Relaxed structures from a DFT study of the Si vacancy at the Si core of the Frank partial of vacancy type in SiC (P63mc)

They can include metastable forms and reference structures, such as a clean host or a free molecule. Learned potentials proposed many of the starting structures, and made any amorphous part.

The defect in the dipole's cell (C360Si359, charge +2), relaxed in r2SCAN:
719
Lattice="15.9459 -19.0004 0.0069 16.0182 19.0004 0.1043 0 0 12.3107" pbc="T T T"
Si 21.266 -10.88 0.05
C 15.933 -9.077 0.033
C 21.253 -8.988 0.061
Si 19.472 -8.433 0.053
Si 24.795 -8.03 0.079
C 14.191 -6.495 0.05
C 19.479 -6.543 0.076
C 24.794 -6.151 0.084
Si 15.975 -5.934 0.069
Si 21.232 -5.864 0.081
Si 26.513 -5.255 0.082
C 16.024 -4.062 0.103
C 21.249 -3.993 0.101
C 10.706 -3.714 0.066
Si 17.784 -3.442 0.109
Si 12.543 -3.34 0.101
Si 22.982 -3.308 0.075
C 26.476 -3.312 0.083
C 17.863 -1.566 0.14
Si 21.345 -0.914 0.14
C 8.992 2.867 0.12
C 19.487 3.425 0.13
Si 21.229 4.01 0.096
Si 16.028 4.061 0.139
C 10.691 5.61 0.116
Si 7.121 5.751 0.069
C 16.011 5.933 0.113
Si 12.457 6.381 0.116
Si 17.768 6.577 0.098
C 7.129 7.661 0.07
C 12.467 8.262 0.097
Si 10.659 8.691 0.091
Si 15.99 9.084 0.087
C 10.661 10.579 0.078
C 12.689 -1.514 0.182
Si 10.978 -0.871 0.232
Si 16.121 -0.937 0.152
C 16.127 0.93 0.178
Si 14.387 1.552 0.198
Si 19.539 1.559 0.197
C 14.295 3.412 0.155
Si 10.735 3.75 0.152
C 11.047 0.918 0.29
C 21.299 0.926 0.273
Si 9.225 1.025 0.397
Si 6.359 0.23 1.226
C 7.997 -3.323 1.408
Si 4.459 -2.307 1.424
C 4.495 -0.358 1.352
Si 0.791 0.328 1.443
C 16.788 -16.751 1.475
C 18.621 -14.198 1.523
C 13.229 -14.047 1.5
Si 15.034 -13.489 1.516
C 15.038 -11.574 1.545
C 9.729 -11.122 1.512
Si 13.28 -10.835 1.537
C 7.943 -8.401 1.496
Si 11.51 -8.158 1.538
C 6.163 -5.68 1.476
Si 7.968 -5.229 1.461
C 2.628 -2.901 1.455
C 25.06 0.635 1.513
C 6.353 2.287 1.482
C 27.367 2.519 1.547
Si 2.673 2.88 1.473
Si 23.847 3.798 1.474
Si 20.411 -13.515 1.551
C 20.403 -11.582 1.579
Si 18.609 -10.994 1.565
C 18.598 -9.093 1.585
C 13.26 -8.944 1.556
C 23.924 -8.733 1.613
Si 16.828 -8.458 1.578
Si 22.119 -8.294 1.604
C 16.841 -6.568 1.604
C 22.12 -6.417 1.62
C 11.515 -6.276 1.556
Si 18.605 -5.939 1.616
Si 13.333 -5.838 1.591
Si 23.864 -5.681 1.619
C 18.641 -4.063 1.643
C 13.392 -3.988 1.636
C 23.844 -3.837 1.625
Si 15.174 -3.422 1.647
Si 20.386 -3.409 1.643
Si 9.815 -3.014 1.609
Si 25.491 -2.916 1.614
C 29.092 -2.909 1.604
Si 24.149 -1.038 1.599
C 30.871 -0.3 1.572
Si 27.125 0.586 1.572
Si 29.2 3.028 1.575
Si 8.041 3.311 1.633
C 22.073 3.387 1.642
C 8.032 5.224 1.62
C 23.941 5.621 1.569
C 18.641 5.934 1.641
Si 25.76 5.984 1.588
Si 9.778 6.104 1.647
Si 15.123 6.542 1.65
Si 20.411 6.513 1.62
C 9.797 7.991 1.632
Si 7.982 8.383 1.612
C 15.122 8.429 1.63
C 20.419 8.388 1.61
Si 23.997 8.711 1.6
Si 13.326 8.951 1.632
Si 18.654 9.08 1.617
C 13.314 10.855 1.617
C 18.641 10.976 1.605
Si 11.506 11.316 1.618
Si 22.201 11.41 1.598
Si 16.857 11.637 1.608
C 11.485 13.246 1.619
C 16.84 13.559 1.595
Si 13.213 14.103 1.606
Si 18.64 14.174 1.583
Si 14.965 16.761 1.58
C 15.273 -1.555 1.691
C 20.473 -1.543 1.667
Si 13.544 -0.917 1.718
Si 18.712 -0.943 1.679
C 13.571 0.927 1.749
C 18.695 0.925 1.72
Si 16.95 1.565 1.714
C 11.681 3.324 1.703
C 16.895 3.44 1.681
Si 13.409 3.994 1.69
Si 18.631 4.064 1.664
C 13.372 5.846 1.659
C 9.949 -1.181 1.8
Si 11.829 1.508 1.804
Si 22.19 1.576 1.805
C 8.765 -0.069 2.047
C 24.229 1.566 2.251
C 7.284 -0.561 2.613
Si 7.181 -2.513 2.902
Si 3.572 0.307 2.923
C 14.052 -16.683 3.008
Si 15.891 -16.092 3.018
C 15.918 -14.171 3.05
Si 12.367 -13.331 3.043
Si 8.844 -7.86 3.036
C 8.829 -5.96 3.017
Si 5.313 -4.95 3.009
C 5.346 -3.006 2.972
C 1.72 -0.323 2.966
C 3.592 2.239 3.003
C 24.659 2.787 2.962
Si 5.411 2.91 3.029
Si 17.72 -13.553 3.065
C 17.718 -11.635 3.096
C 12.365 -11.415 3.068
Si 15.943 -10.969 3.088
Si 21.266 -10.878 3.126
Si 10.63 -10.588 3.058
C 15.934 -9.075 3.109
C 21.254 -8.984 3.137
C 10.594 -8.697 3.069
Si 14.175 -8.374 3.1
Si 19.473 -8.431 3.13
C 14.191 -6.495 3.127
Si 15.975 -5.934 3.145
Si 10.657 -5.578 3.094
C 10.706 -3.714 3.144
Si 28.141 -2.304 3.145
C 27.976 -0.235 3.132
Si 29.961 0.377 3.115
Si 26.542 3.239 3.084
C 5.387 4.875 3.082
C 26.562 5.17 3.126
Si 7.121 5.752 3.146
Si 23.078 6.303 3.122
C 7.128 7.663 3.147
C 23.081 8.176 3.136
Si 21.323 8.949 3.146
C 21.305 10.838 3.139
Si 19.539 11.585 3.14
C 14.145 13.505 3.14
C 19.528 13.505 3.124
Si 15.93 14.193 3.131
C 15.901 16.123 3.114
Si 17.73 16.752 3.096
Si 24.794 -8.023 3.153
C 19.481 -6.539 3.153
C 24.792 -6.139 3.157
Si 21.234 -5.856 3.161
Si 26.503 -5.234 3.162
C 16.024 -4.062 3.18
C 21.252 -3.982 3.18
Si 17.784 -3.442 3.186
Si 12.543 -3.34 3.179
Si 22.983 -3.287 3.169
C 26.454 -3.261 3.168
C 17.866 -1.565 3.218
C 23.115 -1.373 3.156
Si 16.123 -0.938 3.23
Si 21.316 -0.931 3.206
Si 19.523 1.562 3.25
C 8.992 2.867 3.198
C 14.296 3.412 3.234
C 19.491 3.422 3.207
Si 10.735 3.75 3.23
Si 21.233 4.004 3.181
Si 16.029 4.061 3.219
C 10.69 5.611 3.193
C 21.276 5.845 3.164
C 16.011 5.933 3.191
Si 12.456 6.382 3.193
Si 17.767 6.576 3.179
C 12.466 8.264 3.175
C 17.768 8.465 3.16
Si 10.657 8.693 3.168
Si 15.989 9.084 3.165
C 10.658 10.582 3.154
C 15.973 10.987 3.15
Si 14.173 11.562 3.151
C 12.689 -1.514 3.259
Si 10.978 -0.871 3.309
C 16.131 0.93 3.258
C 21.306 0.911 3.281
Si 14.389 1.552 3.278
C 11.046 0.918 3.368
Si 9.224 1.025 3.475
Si 6.359 0.231 4.303
C 4.495 -0.357 4.428
Si 7.968 -5.229 4.538
C 7.997 -3.322 4.485
C 2.628 -2.901 4.531
Si 4.459 -2.306 4.501
Si 0.803 0.329 4.515
C 16.792 -16.749 4.553
C 18.623 -14.197 4.6
C 13.243 -14.032 4.579
Si 15.043 -13.48 4.592
Si 20.412 -13.514 4.628
C 15.042 -11.568 4.62
C 9.72 -11.141 4.589
Si 18.61 -10.994 4.642
Si 13.28 -10.838 4.611
C 13.261 -8.945 4.629
C 7.943 -8.404 4.573
Si 11.51 -8.159 4.613
C 11.515 -6.276 4.632
C 6.163 -5.681 4.554
C 30.901 -0.298 4.639
C 6.353 2.288 4.559
C 27.421 2.557 4.633
Si 2.675 2.881 4.551
Si 23.875 3.668 4.582
C 23.936 5.538 4.623
C 20.403 -11.582 4.655
C 18.597 -9.094 4.661
C 23.924 -8.733 4.687
Si 16.828 -8.459 4.655
Si 22.12 -8.293 4.681
C 16.84 -6.569 4.681
C 22.122 -6.414 4.697
Si 18.603 -5.94 4.694
Si 13.333 -5.838 4.667
Si 23.87 -5.676 4.697
C 18.638 -4.063 4.72
C 13.392 -3.988 4.713
C 23.851 -3.827 4.706
Si 15.174 -3.422 4.724
Si 20.383 -3.41 4.726
Si 9.815 -3.014 4.686
Si 25.476 -2.863 4.712
C 29.107 -2.917 4.671
Si 27.276 0.618 4.748
Si 29.233 3.049 4.653
Si 8.041 3.311 4.711
C 22.083 3.312 4.726
Si 18.637 4.059 4.749
C 8.032 5.224 4.697
C 13.372 5.846 4.736
C 18.642 5.929 4.72
Si 25.745 5.957 4.667
Si 9.778 6.104 4.724
Si 15.122 6.542 4.728
Si 20.412 6.506 4.703
C 9.797 7.991 4.709
Si 7.982 8.382 4.688
C 15.121 8.429 4.708
C 20.418 8.382 4.687
Si 23.996 8.707 4.675
Si 13.326 8.95 4.709
Si 18.654 9.079 4.695
C 13.315 10.854 4.693
C 18.642 10.975 4.682
Si 11.507 11.315 4.689
Si 22.202 11.409 4.675
Si 16.858 11.637 4.685
C 11.49 13.243 4.682
C 16.841 13.559 4.671
Si 13.219 14.1 4.676
Si 18.64 14.174 4.66
Si 14.977 16.761 4.652
C 15.273 -1.556 4.768
C 20.476 -1.54 4.756
Si 24.006 -0.951 4.765
Si 13.544 -0.917 4.796
Si 18.715 -0.946 4.762
C 13.572 0.926 4.827
C 18.723 0.925 4.797
Si 22.011 1.511 4.842
Si 16.963 1.563 4.792
C 11.681 3.324 4.78
C 16.9 3.438 4.76
Si 13.409 3.994 4.768
C 9.949 -1.181 4.878
Si 11.829 1.508 4.881
C 8.765 -0.069 5.124
C 7.284 -0.561 5.691
Si 25.018 1.017 5.806
C 5.345 -3.005 6.049
Si 7.18 -2.512 5.979
C 1.724 -0.322 6.044
Si 3.574 0.307 6.002
C 14.062 -16.686 6.09
Si 15.894 -16.09 6.099
C 15.921 -14.168 6.127
Si 17.721 -13.552 6.143
Si 12.386 -13.309 6.122
C 12.377 -11.4 6.147
Si 10.632 -10.589 6.131
C 10.595 -8.697 6.142
Si 8.845 -7.859 6.111
C 8.829 -5.96 6.093
Si 5.313 -4.95 6.086
C 3.593 2.24 6.082
Si 5.411 2.911 6.107
C 24.732 2.904 6.056
C 17.719 -11.634 6.173
Si 15.944 -10.969 6.166
Si 21.266 -10.88 6.202
C 15.934 -9.075 6.187
C 21.252 -8.988 6.211
Si 14.175 -8.374 6.176
Si 19.47 -8.436 6.208
Si 24.797 -8.03 6.226
C 14.191 -6.495 6.203
C 19.474 -6.547 6.23
C 24.797 -6.151 6.229
Si 15.975 -5.935 6.223
Si 21.225 -5.871 6.24
Si 10.657 -5.578 6.17
Si 26.514 -5.243 6.224
C 10.706 -3.714 6.221
C 26.482 -3.281 6.223
Si 28.183 -2.32 6.216
C 28.157 -0.265 6.21
Si 30.015 0.362 6.194
Si 26.576 3.313 6.173
C 5.387 4.876 6.16
C 26.595 5.217 6.21
Si 7.121 5.751 6.224
C 21.282 5.827 6.233
Si 23.083 6.286 6.184
C 7.129 7.662 6.224
C 23.082 8.167 6.205
C 17.768 8.463 6.237
Si 10.659 8.69 6.245
Si 21.325 8.946 6.22
Si 15.989 9.083 6.242
C 10.661 10.578 6.229
C 21.306 10.836 6.215
C 15.973 10.986 6.227
Si 14.174 11.56 6.228
Si 19.539 11.585 6.217
C 14.146 13.504 6.216
C 19.528 13.505 6.202
Si 15.931 14.192 6.208
C 15.905 16.122 6.191
Si 17.733 16.753 6.174
C 16.023 -4.062 6.258
C 21.235 -4.005 6.261
Si 17.783 -3.443 6.265
Si 12.543 -3.34 6.256
Si 22.967 -3.339 6.259
C 17.865 -1.566 6.298
C 12.689 -1.514 6.337
C 23.075 -1.472 6.29
Si 21.318 -0.955 6.326
Si 16.123 -0.939 6.308
C 16.136 0.929 6.332
Si 19.552 1.552 6.347
C 8.992 2.867 6.275
C 14.297 3.411 6.31
C 19.5 3.413 6.288
Si 10.735 3.749 6.307
Si 21.25 3.977 6.288
Si 16.03 4.06 6.296
C 10.69 5.61 6.27
C 16.011 5.932 6.268
Si 12.456 6.381 6.271
Si 17.767 6.574 6.257
C 12.467 8.262 6.252
Si 10.978 -0.871 6.387
C 11.046 0.918 6.446
C 21.354 0.89 6.408
Si 14.392 1.551 6.353
Si 9.224 1.025 6.553
Si 6.358 0.231 7.382
C 4.495 -0.357 7.508
C 16.794 -16.75 7.633
C 7.942 -8.402 7.647
C 6.163 -5.68 7.631
Si 7.968 -5.229 7.615
C 7.997 -3.322 7.562
C 2.628 -2.901 7.61
Si 4.459 -2.306 7.579
Si 0.809 0.327 7.601
C 25.359 0.359 7.555
C 6.353 2.288 7.638
Si 2.676 2.881 7.63
C 18.623 -14.197 7.679
C 13.238 -14.043 7.656
Si 15.039 -13.487 7.669
Si 20.412 -13.514 7.706
C 15.042 -11.572 7.698
C 20.404 -11.583 7.733
C 9.728 -11.121 7.669
Si 18.609 -10.995 7.72
Si 13.285 -10.829 7.689
C 18.597 -9.095 7.74
C 13.262 -8.939 7.707
Si 16.827 -8.459 7.734
Si 11.51 -8.157 7.688
C 11.515 -6.275 7.708
Si 13.334 -5.838 7.744
Si 24.215 -1.142 7.745
C 30.923 -0.302 7.73
Si 27.266 0.497 7.717
C 27.384 2.502 7.716
Si 29.209 3.025 7.735
Si 23.898 3.729 7.664
C 23.947 5.589 7.697
Si 25.758 5.985 7.747
Si 23.997 8.709 7.747
C 16.84 13.559 7.75
Si 18.639 14.174 7.738
Si 14.985 16.758 7.734
C 23.925 -8.737 7.765
Si 22.116 -8.306 7.759
C 16.838 -6.57 7.76
C 22.112 -6.437 7.775
Si 18.601 -5.942 7.772
Si 23.861 -5.723 7.777
C 18.634 -4.066 7.8
C 13.392 -3.988 7.791
C 23.837 -3.908 7.783
Si 15.174 -3.422 7.802
Si 20.378 -3.415 7.808
Si 9.815 -3.014 7.764
Si 25.487 -2.99 7.779
C 29.117 -2.928 7.754
C 15.273 -1.556 7.846
Si 18.711 -0.947 7.847
Si 8.041 3.311 7.788
C 22.106 3.331 7.81
C 16.899 3.438 7.835
Si 13.409 3.993 7.845
Si 18.638 4.057 7.827
C 8.032 5.223 7.775
C 13.373 5.845 7.813
C 18.644 5.928 7.794
Si 9.778 6.103 7.802
Si 15.123 6.541 7.805
Si 20.415 6.504 7.774
C 9.799 7.989 7.786
Si 7.983 8.38 7.766
C 15.123 8.428 7.785
C 20.42 8.382 7.761
Si 13.328 8.949 7.787
Si 18.655 9.078 7.771
C 13.317 10.852 7.77
C 18.642 10.975 7.759
Si 11.508 11.31 7.765
Si 22.202 11.41 7.751
Si 16.858 11.636 7.763
C 11.491 13.236 7.756
Si 13.221 14.094 7.756
C 20.461 -1.549 7.851
Si 13.545 -0.917 7.873
C 13.574 0.926 7.903
C 18.719 0.922 7.875
Si 16.965 1.564 7.866
C 11.682 3.323 7.857
C 9.949 -1.182 7.955
Si 11.83 1.508 7.958
Si 22.208 1.493 8.012
C 8.765 -0.07 8.202
C 7.284 -0.561 8.768
Si 24.502 1.248 8.95
C 5.345 -3.005 9.128
Si 7.18 -2.512 9.057
C 1.725 -0.323 9.129
Si 3.573 0.307 9.083
C 14.051 -16.693 9.17
Si 15.887 -16.095 9.176
C 15.918 -14.172 9.205
Si 17.719 -13.554 9.221
Si 12.389 -13.301 9.197
C 12.383 -11.392 9.224
Si 15.944 -10.971 9.244
Si 10.638 -10.577 9.209
C 10.597 -8.689 9.221
Si 8.844 -7.859 9.188
C 8.829 -5.959 9.171
Si 10.657 -5.578 9.248
Si 5.312 -4.949 9.164
C 3.592 2.239 9.161
Si 5.41 2.91 9.186
C 24.717 3.065 9.199
C 5.387 4.875 9.238
C 17.718 -11.636 9.252
Si 21.266 -10.883 9.282
C 15.933 -9.076 9.265
C 21.251 -8.993 9.292
Si 14.175 -8.372 9.255
Si 19.471 -8.436 9.286
Si 24.799 -8.039 9.31
C 14.19 -6.494 9.282
C 19.476 -6.546 9.309
C 24.8 -6.167 9.315
Si 15.975 -5.934 9.302
Si 21.229 -5.871 9.316
Si 26.52 -5.264 9.31
C 16.023 -4.062 9.337
C 21.243 -4 9.337
C 10.706 -3.714 9.299
Si 17.782 -3.442 9.344
Si 12.543 -3.34 9.334
Si 22.981 -3.33 9.314
C 26.493 -3.329 9.31
Si 28.169 -2.335 9.291
C 23.143 -1.428 9.302
C 28.099 -0.277 9.266
Si 29.988 0.356 9.266
Si 26.563 3.317 9.253
Si 21.248 3.989 9.341
C 26.607 5.234 9.283
C 10.691 5.61 9.348
Si 7.121 5.751 9.302
C 21.28 5.842 9.309
C 16.012 5.932 9.345
Si 23.079 6.313 9.256
Si 12.458 6.38 9.349
Si 17.768 6.574 9.332
C 7.129 7.661 9.302
C 23.08 8.186 9.281
C 12.469 8.26 9.33
C 17.769 8.464 9.314
Si 10.661 8.688 9.323
Si 21.324 8.952 9.295
Si 15.99 9.083 9.32
C 10.665 10.574 9.308
C 21.304 10.84 9.292
C 15.974 10.986 9.306
Si 14.174 11.559 9.308
Si 19.538 11.586 9.295
C 14.144 13.502 9.298
C 19.527 13.506 9.28
Si 15.929 14.191 9.289
C 15.904 16.121 9.275
Si 17.732 16.752 9.255
C 17.861 -1.565 9.38
C 12.689 -1.514 9.414
Si 16.122 -0.938 9.388
Si 21.346 -0.926 9.384
C 16.137 0.93 9.409
Si 14.393 1.552 9.43
Si 19.542 1.551 9.429
C 8.992 2.867 9.353
C 14.296 3.412 9.387
C 19.496 3.419 9.363
Si 10.735 3.749 9.385
Si 16.029 4.059 9.373
Si 10.978 -0.871 9.464
C 11.046 0.918 9.522
C 21.28 0.909 9.494
Si 9.224 1.025 9.63
Si 6.359 0.23 10.46
C 7.997 -3.322 10.64
C 4.495 -0.357 10.587
C 25.269 0.439 10.588
C 16.787 -16.752 10.711
C 13.236 -14.043 10.733
Si 15.037 -13.489 10.747
C 9.732 -11.109 10.744
C 7.942 -8.399 10.726
C 6.163 -5.68 10.709
Si 7.968 -5.229 10.693
C 2.627 -2.901 10.69
Si 4.459 -2.306 10.658
Si 0.795 0.326 10.68
C 6.354 2.287 10.715
Si 2.672 2.88 10.708
Si 23.877 3.809 10.739
C 18.621 -14.199 10.757
Si 20.411 -13.515 10.785
C 15.042 -11.573 10.776
C 20.403 -11.584 10.812
Si 18.608 -10.996 10.799
Si 13.287 -10.827 10.767
C 18.597 -9.095 10.819
C 13.262 -8.937 10.786
C 23.925 -8.739 10.846
Si 16.827 -8.459 10.812
Si 22.117 -8.304 10.837
Si 11.51 -8.155 10.768
C 16.839 -6.569 10.838
C 11.515 -6.274 10.787
Si 18.603 -5.94 10.85
Si 13.334 -5.838 10.823
Si 9.815 -3.014 10.841
Si 25.493 -2.978 10.847
C 29.104 -2.924 10.837
Si 24.219 -1.119 10.799
C 30.888 -0.304 10.811
Si 27.195 0.53 10.755
C 27.37 2.514 10.792
Si 29.198 3.026 10.81
C 23.937 5.643 10.786
Si 25.761 6 10.819
Si 20.413 6.513 10.848
Si 7.983 8.379 10.845
C 20.42 8.389 10.839
Si 23.997 8.714 10.826
Si 18.655 9.081 10.848
C 13.318 10.851 10.85
C 18.641 10.976 10.837
Si 11.509 11.307 10.849
Si 22.201 11.411 10.829
Si 16.857 11.637 10.841
C 11.491 13.229 10.847
C 16.839 13.559 10.829
Si 13.216 14.095 10.838
Si 18.639 14.174 10.817
Si 14.972 16.757 10.815
C 22.115 -6.433 10.852
Si 23.861 -5.71 10.851
C 18.639 -4.063 10.877
C 13.392 -3.988 10.869
C 23.838 -3.887 10.854
Si 15.173 -3.422 10.88
Si 20.386 -3.407 10.881
C 15.271 -1.555 10.924
C 20.481 -1.542 10.915
Si 18.719 -0.94 10.918
Si 16.96 1.564 10.95
Si 8.042 3.311 10.866
C 11.681 3.324 10.935
C 16.896 3.439 10.913
C 22.091 3.366 10.883
Si 13.409 3.993 10.923
Si 18.635 4.06 10.897
C 8.032 5.223 10.853
C 13.373 5.846 10.891
C 18.643 5.932 10.872
Si 9.779 6.103 10.88
Si 15.124 6.541 10.882
C 9.799 7.99 10.865
C 15.124 8.428 10.863
Si 13.328 8.948 10.865
C 9.95 -1.182 11.033
Si 13.543 -0.917 10.951
C 13.572 0.926 10.98
C 18.706 0.927 10.963
Si 11.829 1.508 11.035
Si 22.143 1.527 11.057
C 8.766 -0.07 11.28
C 7.285 -0.561 11.846
Si 24.403 1.313 11.949
Si 7.181 -2.513 12.135
C 14.041 -16.691 12.245
C 8.829 -5.96 12.25
Si 5.313 -4.95 12.242
C 5.346 -3.006 12.205
C 1.717 -0.324 12.205
Si 3.571 0.306 12.16
C 3.591 2.238 12.238
Si 15.882 -16.096 12.252
C 15.914 -14.173 12.284
Si 17.717 -13.555 12.299
Si 12.387 -13.302 12.272
C 17.717 -11.636 12.33
C 12.382 -11.394 12.3
Si 15.942 -10.971 12.322
Si 10.638 -10.578 12.288
C 10.596 -8.69 12.301
Si 14.174 -8.373 12.335
Si 8.844 -7.859 12.268
Si 10.657 -5.578 12.327
C 27.988 -0.259 12.348
Si 29.948 0.365 12.346
Si 5.41 2.91 12.263
C 24.695 3.102 12.254
Si 26.551 3.327 12.319
C 5.387 4.875 12.316
Si 23.074 6.324 12.339
Si 17.728 16.752 12.332
Si 28.144 -2.321 12.37
C 23.142 -1.405 12.37
C 26.603 5.237 12.358
C 21.275 5.856 12.389
C 23.081 8.191 12.367
C 17.769 8.466 12.392
Si 21.322 8.954 12.376
C 21.304 10.841 12.371
C 15.972 10.987 12.384
Si 14.172 11.561 12.386
Si 19.538 11.587 12.373
C 14.142 13.505 12.378
C 19.528 13.505 12.357
Si 15.928 14.192 12.367
C 15.898 16.123 12.353
